Relaxed crystal structures

MnB2 (P63/mmc), relaxed in r2SCAN:
{"group": "P6_3/mmc", "cell": {"a": 2.771, "c": 6.917}, "sites": [["Mn", "2c", "1/3", "2/3", 0.25], ["B", "4f", "1/3", "2/3", 0.5518]]}

Mn3B (R-3m), relaxed in r2SCAN:
{"group": "R-3m", "cell": {"a": 6.098, "c": 6.807}, "sites": [["Mn", "9d", 0.5, 0, 0.5], ["B", "3a", 0, 0, 0]]}

Mn2B (P-62m), relaxed in r2SCAN:
{"group": "P-62m", "cell": {"a": 5.914, "c": 2.854}, "sites": [["Mn", "3f", 0.2493, 0, 0], ["Mn", "3g", 0.5882, 0, 0.5], ["B", "2c", "1/3", "2/3", 0], ["B", "1b", 0, 0, 0.5]]}

Mn2B (P4/mmm), relaxed in r2SCAN:
{"group": "P4/mmm", "cell": {"a": 2.901, "c": 4.248}, "sites": [["Mn", "1a", 0, 0, 0], ["Mn", "1d", 0.5, 0.5, 0.5], ["B", "1b", 0, 0, 0.5]]}

Mn3B (P6322), relaxed in r2SCAN:
{"group": "P6_322", "cell": {"a": 4.945, "c": 4.683}, "sites": [["Mn", "6g", 0.3154, 0, 0], ["B", "2c", "1/3", "2/3", 0.25]]}
